Relaxed crystal structures

InGaP2 (P-4m2), relaxed in HSEsol:
{"group": "P-4m2", "cell": {"a": 3.973, "c": 5.667}, "sites": [["In", "1a", 0, 0, 0], ["Ga", "1c", 0.5, 0.5, 0.5], ["P", "2g", 0, 0.5, 0.2706]]}
